Relaxed structures from a DFT study of Co(iPr-amd)2 adsorbed on Co/Si-terminated CoSi2(110)

They can include metastable forms and reference structures, such as a clean host or a free molecule. Learned potentials proposed many of the starting structures, and made any amorphous part.

A slab (C16Co41H34N4Si80), relaxed in rev-vdW-DF2 with the first 72 atoms held:
175
Lattice="13.1029 0 0 -4.3676 12.3535 0 0 0 27.5" pbc="T T F"
Co 0 0 6
Co 6.551 0 6
Si 2.184 0.772 6
Si 8.735 0.772 6
Si 0 2.316 6
Si 6.551 2.316 6
Co 2.184 3.088 6
Co 8.735 3.088 6
Si 4.368 3.861 6
Si 10.919 3.861 6
Si 2.184 5.405 6
Si 8.735 5.405 6
Co -2.184 6.177 6
Co 4.368 6.177 6
Si 0 6.949 6
Si 6.551 6.949 6
Si -2.184 8.493 6
Si 4.368 8.493 6
Co 0 9.265 6
Co 6.552 9.265 6
Si 2.184 10.037 6
Si 8.735 10.037 6
Si 0 11.581 6
Si 6.551 11.581 6
Co 3.276 0 7.891
Co 9.827 0 7.891
Si 5.46 0.772 7.891
Si 12.011 0.772 7.891
Si 3.276 2.316 7.891
Si 9.827 2.316 7.891
Co -1.092 3.088 7.891
Co 5.459 3.088 7.891
Si 1.092 3.861 7.891
Si 7.643 3.861 7.891
Si -1.092 5.405 7.891
Si 5.46 5.405 7.891
Co 1.092 6.177 7.891
Co 7.643 6.177 7.891
Si 3.276 6.949 7.891
Si 9.827 6.949 7.891
Si 1.092 8.493 7.891
Si 7.643 8.493 7.891
Co -3.276 9.265 7.891
Co 3.276 9.265 7.891
Si -1.092 10.037 7.891
Si 5.46 10.037 7.891
Si -3.276 11.581 7.891
Si 3.276 11.581 7.891
Co 0 0 9.783
Co 6.551 0 9.783
Si 2.184 0.772 9.783
Si 8.735 0.772 9.783
Si 0 2.316 9.783
Si 6.551 2.316 9.783
Co 2.184 3.088 9.783
Co 8.735 3.088 9.783
Si 4.368 3.861 9.783
Si 10.919 3.861 9.783
Si 2.184 5.405 9.783
Si 8.735 5.405 9.783
Co -2.184 6.177 9.783
Co 4.368 6.177 9.783
Si 0 6.949 9.783
Si 6.551 6.949 9.783
Si -2.184 8.493 9.783
Si 4.368 8.493 9.783
Co 0 9.265 9.783
Co 6.552 9.265 9.783
Si 2.184 10.037 9.783
Si 8.735 10.037 9.783
Si 0 11.581 9.783
Si 6.551 11.581 9.783
Co 3.273 0.002 11.628
Co 5.482 3.089 11.602
Co 1.054 6.176 11.641
Co -3.264 9.232 11.604
Co 3.275 9.258 11.638
Co 9.822 0.036 11.702
Si 5.46 0.768 11.681
Si 12.036 0.789 11.683
Si 3.283 2.329 11.687
Si 9.795 2.365 11.739
Co 11.993 3.122 11.658
Si 1.105 3.856 11.69
Si 5.443 5.399 11.695
Co 7.675 6.148 11.707
Si 3.262 6.932 11.69
Si 1.078 8.499 11.695
Si 7.644 8.495 11.683
Si -1.08 10.035 11.686
Si 5.454 10.036 11.678
Si -3.276 11.566 11.678
Si 3.252 11.571 11.681
Si 7.683 3.823 11.773
Si -1.141 5.452 11.772
Si 9.87 6.91 11.775
Si 6.643 11.533 13.449
Co 6.531 0.009 13.547
Si 2.231 0.762 13.543
Si 8.636 0.827 13.453
Si 0.027 2.291 13.517
Si 4.416 3.807 13.542
Si 10.941 3.854 13.514
Si 2.139 5.423 13.541
Si 6.489 6.978 13.467
Si -2.22 8.527 13.514
Si 4.338 8.506 13.549
Co 6.546 9.265 13.546
Si 2.173 10.043 13.54
Si 8.791 10.01 13.521
Si -0.031 11.582 13.544
Co -4.335 12.345 13.55
Si 6.466 2.348 13.551
Co 2.202 3.095 13.556
Co 4.334 6.162 13.561
Si 0.037 6.946 13.566
Co -0.019 9.252 13.557
Si 8.663 5.473 13.666
Co 8.758 3.105 13.806
Co 10.892 6.174 13.866
H -0.129 4.568 15.3
H 9.952 0.679 15.595
H 4.664 5.655 15.702
N 8.878 3.29 15.842
H 6.973 9.025 15.799
Co 8.858 5.301 15.995
N 10.78 6.161 15.957
H -1.3 8.69 16.139
H 10.861 2.944 16.17
H 7.271 1.153 16.277
C 7.586 3.267 16.396
C -0.25 4.704 16.379
H -0.395 6.811 16.421
C 10.159 7.337 16.432
N 7.167 4.498 16.531
H 5.692 6.848 16.503
C 9.978 1.07 16.622
H 5.805 2.074 16.639
C 9.932 2.597 16.648
N 8.881 7.126 16.585
H -2.82 9.476 16.594
H 8.26 9.971 16.574
C 5.103 5.941 16.677
C -1.033 5.957 16.723
C 6.885 2.016 16.832
H -0.705 3.799 16.802
H 0.761 4.793 16.808
C -2.194 8.594 16.773
C 7.465 9.236 16.766
H 10.935 0.745 17.062
H 5.273 3.884 17.144
H 9.166 0.602 17.195
C 5.91 4.78 17.248
H 4.268 6.186 17.352
C 7.971 7.947 17.408
H 6.717 9.702 17.427
H 7.095 7.304 17.535
H -1.86 8.609 17.821
H 7.029 1.837 17.912
C 9.893 3.074 18.104
H 9.768 4.166 18.164
C -1.192 5.999 18.257
H 10.826 2.8 18.62
H -1.929 6.728 18.613
H 9.063 2.604 18.655
C 6.215 4.949 18.744
H -1.477 5.016 18.651
H -0.221 6.262 18.705
C 8.518 8.197 18.821
H 9.301 8.966 18.841
H 6.883 5.802 18.925
H 6.705 4.05 19.147
H 5.283 5.115 19.304
H 8.922 7.271 19.259
H 7.696 8.547 19.465

A slab (C16Co41H34N4Si80, net moment 1.7 μB), relaxed in rev-vdW-DF2 with the first 72 atoms held:
175
Lattice="13.1029 0 0 -4.3676 12.3535 0 0 0 27.5" pbc="T T F"
Co 0 0 6
Co 6.551 0 6
Si 2.184 0.772 6
Si 8.735 0.772 6
Si 0 2.316 6
Si 6.551 2.316 6
Co 2.184 3.088 6
Co 8.735 3.088 6
Si 4.368 3.861 6
Si 10.919 3.861 6
Si 2.184 5.405 6
Si 8.735 5.405 6
Co -2.184 6.177 6
Co 4.368 6.177 6
Si 0 6.949 6
Si 6.551 6.949 6
Si -2.184 8.493 6
Si 4.368 8.493 6
Co 0 9.265 6
Co 6.552 9.265 6
Si 2.184 10.037 6
Si 8.735 10.037 6
Si 0 11.581 6
Si 6.551 11.581 6
Co 3.276 0 7.891
Co 9.827 0 7.891
Si 5.46 0.772 7.891
Si 12.011 0.772 7.891
Si 3.276 2.316 7.891
Si 9.827 2.316 7.891
Co -1.092 3.088 7.891
Co 5.459 3.088 7.891
Si 1.092 3.861 7.891
Si 7.643 3.861 7.891
Si -1.092 5.405 7.891
Si 5.46 5.405 7.891
Co 1.092 6.177 7.891
Co 7.643 6.177 7.891
Si 3.276 6.949 7.891
Si 9.827 6.949 7.891
Si 1.092 8.493 7.891
Si 7.643 8.493 7.891
Co -3.276 9.265 7.891
Co 3.276 9.265 7.891
Si -1.092 10.037 7.891
Si 5.46 10.037 7.891
Si -3.276 11.581 7.891
Si 3.276 11.581 7.891
Co 0 0 9.783
Co 6.551 0 9.783
Si 2.184 0.772 9.783
Si 8.735 0.772 9.783
Si 0 2.316 9.783
Si 6.551 2.316 9.783
Co 2.184 3.088 9.783
Co 8.735 3.088 9.783
Si 4.368 3.861 9.783
Si 10.919 3.861 9.783
Si 2.184 5.405 9.783
Si 8.735 5.405 9.783
Co -2.184 6.177 9.783
Co 4.368 6.177 9.783
Si 0 6.949 9.783
Si 6.551 6.949 9.783
Si -2.184 8.493 9.783
Si 4.368 8.493 9.783
Co 0 9.265 9.783
Co 6.552 9.265 9.783
Si 2.184 10.037 9.783
Si 8.735 10.037 9.783
Si 0 11.581 9.783
Si 6.551 11.581 9.783
Co 11.981 3.127 11.605
Si 5.542 5.425 11.601
Co 1.113 6.135 11.611
Co 7.707 6.196 11.589
Co -3.277 9.307 11.612
Co -1.039 12.318 11.589
Si 12.016 0.827 11.658
Si 3.228 2.256 11.702
Si 9.835 2.344 11.671
Si 1.062 3.827 11.672
Si 7.629 3.888 11.664
Si -1.093 5.447 11.709
Si 3.267 6.897 11.666
Si 9.882 6.997 11.707
Si 1.053 8.427 11.671
Si 7.673 8.499 11.661
Co 3.259 9.258 11.739
Si -1.081 9.996 11.685
Si 5.458 10.027 11.671
Si -3.253 11.608 11.669
Co 9.798 0.009 11.77
Si 5.488 0.748 11.778
Si 3.252 11.598 11.793
Co 5.369 3.134 11.905
Co 4.414 5.977 13.43
Si 4.54 8.279 13.384
Si 2.007 9.981 13.45
Si 6.763 11.523 13.383
Co 0.104 0.179 13.527
Si 6.663 2.281 13.507
Co 1.924 2.793 13.52
Co 8.773 3.188 13.473
Si 2.142 5.26 13.523
Si 8.805 5.525 13.518
Co 6.618 9.251 13.502
Si -0.077 11.486 13.528
Si 2.359 0.568 13.607
Si 10.937 3.986 13.555
Co -2.081 6.338 13.602
Si 0.196 6.785 13.636
Si 6.608 6.886 13.554
Si -2.343 8.636 13.601
Co -0.076 9.107 13.575
Si 8.819 10.12 13.603
Si 8.752 0.878 13.676
Si -0.326 2.438 13.659
Si 4.023 3.644 13.876
Co 2.146 12.254 13.874
H 4.645 10.173 15.316
N 8.793 0.48 15.416
C 3.372 11.868 15.578
Co 6.406 1.961 15.68
N 4.382 3.36 15.688
H 9.008 3.606 15.775
H 7.218 12.231 15.797
N 6.486 0.019 15.928
H 1.648 4.206 15.91
H 3.993 0.425 15.989
H 4.03 5.997 15.976
H 3.063 9.726 16.005
C 3.845 10.498 15.999
H 10.138 1.798 16.223
H 2.874 2.045 16.203
C 5.302 4.292 16.242
H 1.232 10.481 16.221
N 6.496 3.803 16.401
H -0.933 11.158 16.421
C 9.737 0.812 16.515
H 7.475 5.651 16.501
C 4.843 5.665 16.641
H 5.653 6.404 16.594
C 3.296 2.957 16.658
C 8.949 4.125 16.747
H 9.677 4.949 16.709
C 1.207 11.473 16.708
C -0.242 11.964 16.709
C 6.584 12.247 16.696
C 2.124 3.925 16.86
H 6.313 11.212 16.944
C 7.55 4.667 16.996
H 4.291 10.539 17.006
H 2.412 4.841 17.395
H 11.574 0.289 17.516
H 1.359 3.411 17.464
H 9.256 3.428 17.536
H 4.448 5.655 17.672
H -0.539 12.325 17.702
H 8.081 1.539 17.759
C 9.005 0.948 17.854
H 4.806 1.989 17.92
C 3.91 2.619 18.018
C 1.683 11.325 18.159
H 2.673 10.865 18.252
H 4.369 12.318 18.263
C 7.319 4.825 18.503
H 9.663 1.436 18.589
H 3.172 2.083 18.632
H 4.194 3.53 18.568
H 6.369 5.318 18.743
H 0.966 10.686 18.696
H 1.704 12.306 18.658
H 8.132 5.427 18.935
H 7.331 3.837 18.989

A slab (C16Co41H34N4Si80), relaxed in rev-vdW-DF2 with the first 72 atoms held:
175
Lattice="13.1029 0 0 -4.3676 12.3535 0 0 0 27.5" pbc="T T F"
Co 0 0 6
Co 6.551 0 6
Si 2.184 0.772 6
Si 8.735 0.772 6
Si 0 2.316 6
Si 6.551 2.316 6
Co 2.184 3.088 6
Co 8.735 3.088 6
Si 4.368 3.861 6
Si 10.919 3.861 6
Si 2.184 5.405 6
Si 8.735 5.405 6
Co -2.184 6.177 6
Co 4.368 6.177 6
Si 0 6.949 6
Si 6.551 6.949 6
Si -2.184 8.493 6
Si 4.368 8.493 6
Co 0 9.265 6
Co 6.552 9.265 6
Si 2.184 10.037 6
Si 8.735 10.037 6
Si 0 11.581 6
Si 6.551 11.581 6
Co 3.276 0 7.891
Co 9.827 0 7.891
Si 5.46 0.772 7.891
Si 12.011 0.772 7.891
Si 3.276 2.316 7.891
Si 9.827 2.316 7.891
Co -1.092 3.088 7.891
Co 5.459 3.088 7.891
Si 1.092 3.861 7.891
Si 7.643 3.861 7.891
Si -1.092 5.405 7.891
Si 5.46 5.405 7.891
Co 1.092 6.177 7.891
Co 7.643 6.177 7.891
Si 3.276 6.949 7.891
Si 9.827 6.949 7.891
Si 1.092 8.493 7.891
Si 7.643 8.493 7.891
Co -3.276 9.265 7.891
Co 3.276 9.265 7.891
Si -1.092 10.037 7.891
Si 5.46 10.037 7.891
Si -3.276 11.581 7.891
Si 3.276 11.581 7.891
Co 0 0 9.783
Co 6.551 0 9.783
Si 2.184 0.772 9.783
Si 8.735 0.772 9.783
Si 0 2.316 9.783
Si 6.551 2.316 9.783
Co 2.184 3.088 9.783
Co 8.735 3.088 9.783
Si 4.368 3.861 9.783
Si 10.919 3.861 9.783
Si 2.184 5.405 9.783
Si 8.735 5.405 9.783
Co -2.184 6.177 9.783
Co 4.368 6.177 9.783
Si 0 6.949 9.783
Si 6.551 6.949 9.783
Si -2.184 8.493 9.783
Si 4.368 8.493 9.783
Co 0 9.265 9.783
Co 6.552 9.265 9.783
Si 2.184 10.037 9.783
Si 8.735 10.037 9.783
Si 0 11.581 9.783
Si 6.551 11.581 9.783
Co 3.266 0.026 11.608
Co 9.812 0 11.64
Co 7.595 6.177 11.649
Si 9.812 6.962 11.648
Co 3.293 9.235 11.619
Co -3.264 9.266 11.62
Si 12.006 0.735 11.676
Si 5.464 0.757 11.7
Si 9.826 2.305 11.658
Co -1.047 3.09 11.696
Co 5.408 3.108 11.664
Si 7.616 3.844 11.671
Si -1.075 5.423 11.669
Co 1.15 6.152 11.743
Si 1.096 8.518 11.692
Si 7.645 8.524 11.679
Si 5.474 10.034 11.686
Si -1.074 10.059 11.688
Si -3.284 11.581 11.68
Si 3.254 11.559 11.692
Si 3.222 2.34 11.764
Si 1.155 3.836 11.755
Si 5.4 5.418 11.769
Si 3.348 6.925 11.762
Si 0.06 2.203 13.445
Si 10.801 3.914 13.41
Si 8.777 5.406 13.449
Si 8.716 0.745 13.534
Si 6.531 2.254 13.53
Co 8.716 3.058 13.507
Co -2.203 6.227 13.501
Si 6.564 7.023 13.481
Si -0.065 7.057 13.468
Si 4.355 8.542 13.546
Si 8.752 10.012 13.53
Si 6.555 11.586 13.524
Si 2.219 0.693 13.55
Si 4.433 3.744 13.635
Si 2.236 5.429 13.576
Si -2.197 8.556 13.554
Co 0.02 9.335 13.566
Co 6.551 9.28 13.561
Si 2.256 9.975 13.562
Si -0.076 11.653 13.564
Co 2.163 12.291 13.57
Co 8.745 12.323 13.556
Co 2.18 3.058 13.819
Co 4.417 6.181 13.828
H -0.329 4.348 14.852
H 6.922 4.87 14.991
Co 3.263 4.635 15.55
N 1.966 3.165 15.791
N 4.584 6.091 15.802
C -0.122 4.496 15.918
C 6.666 4.749 16.048
H 0.443 5.433 15.981
H 6.097 3.816 16.112
H 0.057 2.405 16.246
H 0.783 8.171 16.185
H 3.002 0.212 16.296
H 5.713 1.046 16.255
H 6.474 6.847 16.331
H 3.51 9.037 16.269
H -1.089 4.619 16.43
C 0.643 3.322 16.481
C 3.706 6.924 16.539
H 1.349 0.753 16.591
C 2.816 2.329 16.557
H 7.61 4.645 16.605
C 5.879 5.934 16.552
H 5.157 8.509 16.624
N 2.631 6.28 16.848
C 2.395 0.923 16.878
N 3.889 2.957 16.901
C 4.102 8.332 16.874
C 5.505 1.039 17.336
C 0.981 8.171 17.269
H 1.628 9.028 17.497
H 4.848 0.186 17.554
H 0.758 6.104 17.683
C 1.576 6.833 17.724
C 4.917 2.38 17.792
H 5.746 3.098 17.774
H 0.02 8.33 17.783
H 2.523 0.686 17.942
H 6.459 0.869 17.859
H 3.933 8.57 17.932
C 0.788 3.428 18.007
C 5.666 5.837 18.07
H 1.561 4.161 18.275
H 4.905 5.081 18.306
H -0.169 3.747 18.445
H 1.058 2.47 18.472
H 5.351 6.788 18.52
H 6.612 5.545 18.55
C 4.423 2.349 19.244
C 2.042 6.859 19.185
H 3.629 1.605 19.402
H 2.818 7.617 19.364
H 4.035 3.332 19.548
H 2.445 5.881 19.487
H 1.188 7.096 19.836
H 5.261 2.09 19.909

A slab (C16Co41H34N4Si80), relaxed in rev-vdW-DF2 with the first 72 atoms held:
175
Lattice="13.1029 0 0 -4.3676 12.3535 0 0 0 27.5" pbc="T T F"
Co 0 0 6
Co 6.551 0 6
Si 2.184 0.772 6
Si 8.735 0.772 6
Si 0 2.316 6
Si 6.551 2.316 6
Co 2.184 3.088 6
Co 8.735 3.088 6
Si 4.368 3.861 6
Si 10.919 3.861 6
Si 2.184 5.405 6
Si 8.735 5.405 6
Co -2.184 6.177 6
Co 4.368 6.177 6
Si 0 6.949 6
Si 6.551 6.949 6
Si -2.184 8.493 6
Si 4.368 8.493 6
Co 0 9.265 6
Co 6.552 9.265 6
Si 2.184 10.037 6
Si 8.735 10.037 6
Si 0 11.581 6
Si 6.551 11.581 6
Co 3.276 0 7.891
Co 9.827 0 7.891
Si 5.46 0.772 7.891
Si 12.011 0.772 7.891
Si 3.276 2.316 7.891
Si 9.827 2.316 7.891
Co -1.092 3.088 7.891
Co 5.459 3.088 7.891
Si 1.092 3.861 7.891
Si 7.643 3.861 7.891
Si -1.092 5.405 7.891
Si 5.46 5.405 7.891
Co 1.092 6.177 7.891
Co 7.643 6.177 7.891
Si 3.276 6.949 7.891
Si 9.827 6.949 7.891
Si 1.092 8.493 7.891
Si 7.643 8.493 7.891
Co -3.276 9.265 7.891
Co 3.276 9.265 7.891
Si -1.092 10.037 7.891
Si 5.46 10.037 7.891
Si -3.276 11.581 7.891
Si 3.276 11.581 7.891
Co 0 0 9.783
Co 6.551 0 9.783
Si 2.184 0.772 9.783
Si 8.735 0.772 9.783
Si 0 2.316 9.783
Si 6.551 2.316 9.783
Co 2.184 3.088 9.783
Co 8.735 3.088 9.783
Si 4.368 3.861 9.783
Si 10.919 3.861 9.783
Si 2.184 5.405 9.783
Si 8.735 5.405 9.783
Co -2.184 6.177 9.783
Co 4.368 6.177 9.783
Si 0 6.949 9.783
Si 6.551 6.949 9.783
Si -2.184 8.493 9.783
Si 4.368 8.493 9.783
Co 0 9.265 9.783
Co 6.552 9.265 9.783
Si 2.184 10.037 9.783
Si 8.735 10.037 9.783
Si 0 11.581 9.783
Si 6.551 11.581 9.783
Co 9.8 0.001 11.622
Co -1.085 3.075 11.625
Co 1.083 6.193 11.631
Co 7.637 6.186 11.63
Co -3.248 9.266 11.614
Si 12.003 0.75 11.694
Si 3.262 2.31 11.683
Si 9.825 2.326 11.686
Co 5.465 3.07 11.653
Si 1.097 3.861 11.686
Si 7.67 3.874 11.674
Si -1.112 5.393 11.68
Si 5.456 5.41 11.683
Si 3.274 6.941 11.686
Si 9.835 6.937 11.686
Si 1.04 8.506 11.744
Si 7.659 8.511 11.689
Co 3.242 9.302 11.726
Si 5.484 10.046 11.692
Si -3.294 11.578 11.694
Co -1.054 12.315 11.696
Si 5.497 0.745 11.751
Si -1.046 9.982 11.764
Si 3.236 11.647 11.75
Si 2.13 0.8 13.491
Si 8.79 0.76 13.545
Si 6.609 2.355 13.461
Co 8.756 3.102 13.548
Si 10.958 3.84 13.543
Si 4.322 3.872 13.487
Si 2.175 5.42 13.538
Si 8.714 5.418 13.537
Si -0.015 6.889 13.506
Si 4.465 8.44 13.452
Si -2.245 8.488 13.525
Si 2.191 10.081 13.519
Si -0.05 2.328 13.56
Co 2.159 3.089 13.555
Co 4.378 6.173 13.557
Co 10.911 6.16 13.551
Si 6.595 6.93 13.565
Co 6.596 9.277 13.556
Si 8.815 10.003 13.571
Si -0.093 11.595 13.608
Si 6.491 11.61 13.562
Co 8.707 12.338 13.564
Co 6.539 0.09 13.821
Co -0.019 9.196 13.806
Co 1.145 10.769 15.351
N 6.263 0.156 15.844
N 0.085 9.195 15.819
H 4.717 9.84 15.824
H 8.431 1.928 15.935
H 6.3 2.821 16
H -2.082 7.505 15.959
H -2.839 12.248 15.984
H 0.171 6.552 16.203
H -1.729 10.117 16.172
H 3.725 11.697 16.293
C 5.207 0.979 16.359
C 1.136 8.459 16.416
H 2.785 2.071 16.51
H 4.595 3.037 16.456
H 3.61 7.612 16.508
N 2.209 9.172 16.54
N 4.08 0.398 16.573
C 5.496 2.432 16.638
H 1.884 6.459 16.677
C -1.129 9.359 16.697
C 7.465 0.113 16.757
C 0.951 7.025 16.814
C 4.681 9.432 16.843
C 8.324 1.382 16.884
C -1.984 8.097 16.881
C 1.655 0.308 16.995
H 5.588 8.824 16.981
C 2.928 1.146 17.109
C 3.452 8.557 17.068
H 0.773 0.929 17.215
H 9.337 1.079 17.191
H 10.103 8.403 17.174
H 7.939 2.075 17.644
H 4.721 10.264 17.56
H 5.797 2.582 17.686
H -1.588 7.445 17.672
H -2.695 11.824 17.708
H 0.653 6.944 17.871
H -0.195 10.849 17.988
C -0.731 9.896 18.076
H 2.128 11.066 18.13
C 2.683 12.012 18.161
C 3.136 1.528 18.582
C 3.333 8.24 18.566
H -0.1 9.172 18.617
H 6.419 0.417 18.65
H 3.961 2.235 18.731
H -1.636 10.054 18.682
H 2.541 7.516 18.792
H 3.578 11.879 18.789
H 4.285 7.819 18.924
H 2.219 1.992 18.976
H 3.134 9.16 19.134
H 3.342 0.625 19.177
